Relaxed structures: Pnma Ni3B(010) on R-3m CuAlO2(01-12)

3 cells of Ni3B(010) on 4 of CuAlO2(01-12), with [101] along [20-2-1]; the film is strained by +2.8% and −2.8% in the plane and +0.3% along its normal. The learned potential PET-MAD placed the film on the substrate, for up to three pairs of terminations. DFT then relaxed up to 6 Å on each side of the interface, with the rest of the substrate held and the rest of the film rigid, and the same atoms of each slab alone.

The strained slab of Pnma Ni3B(010) alone (24 B and 72 Ni atoms), relaxed in r2SCAN+rVV10:
96
Lattice="2.8343 5.8806 0 -8.5029 5.8806 0 0 0 25.6" pbc="T T F"
Ni -1.608 2.262 6.963
Ni -5.38 4.253 7.023
Ni -3.496 6.183 6.963
Ni -0.655 6.208 7.022
Ni -7.266 8.166 7.024
Ni -5.385 10.105 6.964
B -0.244 3.612 7.112
B -3.413 4.284 7.104
B -6.859 5.581 7.112
B 1.31 6.243 7.104
B -2.133 7.534 7.111
B -5.301 8.205 7.105
Ni 0.124 0.503 8.077
Ni -3.706 2.672 8.089
Ni -1.763 4.422 8.075
Ni 1.019 4.63 8.088
Ni -5.593 6.592 8.091
Ni -3.65 8.345 8.075
Ni -0.184 2.743 9.016
Ni -6.796 4.704 9.016
Ni -4.027 4.916 9.022
Ni -2.072 6.663 9.016
Ni 0.695 6.876 9.022
Ni -5.915 8.838 9.022
Ni -2.33 3.172 10.196
B 1.069 3.667 10.244
Ni -0.441 5.068 10.206
Ni 2.393 5.132 10.196
B -5.545 5.63 10.244
Ni -7.054 7.031 10.206
Ni -4.219 7.093 10.196
B -0.822 7.589 10.244
Ni -2.33 8.99 10.206
B -0.578 1.203 10.256
B -2.466 5.123 10.257
B -4.356 9.045 10.257
Ni -0.193 2.736 11.473
Ni -4.061 4.945 11.465
Ni -2.083 6.657 11.473
Ni 0.663 6.905 11.464
Ni -5.95 8.865 11.465
Ni -3.972 10.577 11.473
Ni 0.106 0.494 12.268
Ni -3.759 2.701 12.258
Ni -1.784 4.414 12.268
Ni 0.965 4.662 12.258
Ni -5.649 6.622 12.258
Ni -3.674 8.335 12.268
Ni -1.614 2.26 13.497
B -0.285 3.722 13.496
B -3.368 4.227 13.497
Ni -5.389 4.278 13.497
B -6.898 5.682 13.496
Ni -3.504 6.18 13.497
Ni -0.665 6.238 13.497
B 1.355 6.187 13.497
B -2.175 7.642 13.496
B -5.258 8.147 13.497
Ni -7.279 8.198 13.497
Ni -5.393 10.101 13.497
Ni 0.111 0.497 14.713
Ni -3.752 2.692 14.728
Ni -1.779 4.418 14.713
Ni 0.972 4.652 14.728
Ni -5.641 6.613 14.728
Ni -3.668 8.338 14.713
Ni -0.196 2.736 15.518
Ni -4.057 4.93 15.529
Ni -2.086 6.656 15.518
Ni 0.667 6.89 15.529
Ni -5.947 8.85 15.529
Ni -3.975 10.577 15.518
Ni -2.314 3.155 16.712
Ni -0.471 5.1 16.729
Ni 2.41 5.115 16.712
Ni -7.085 7.061 16.729
Ni -4.203 7.075 16.712
Ni -2.361 9.021 16.729
B -0.612 1.212 16.787
B 1.05 3.664 16.774
B -2.502 5.132 16.787
B -5.563 5.625 16.774
B -0.839 7.585 16.774
B -4.391 9.053 16.787
Ni -0.184 2.717 18.032
Ni -4.083 5.002 18.035
Ni -2.074 6.637 18.032
Ni 0.641 6.962 18.035
Ni -5.973 8.922 18.035
Ni -3.963 10.558 18.032
Ni 0.093 0.448 18.628
Ni -3.788 2.759 18.586
Ni -1.796 4.368 18.628
Ni 0.936 4.72 18.586
Ni -5.677 6.68 18.586
Ni -3.686 8.289 18.628
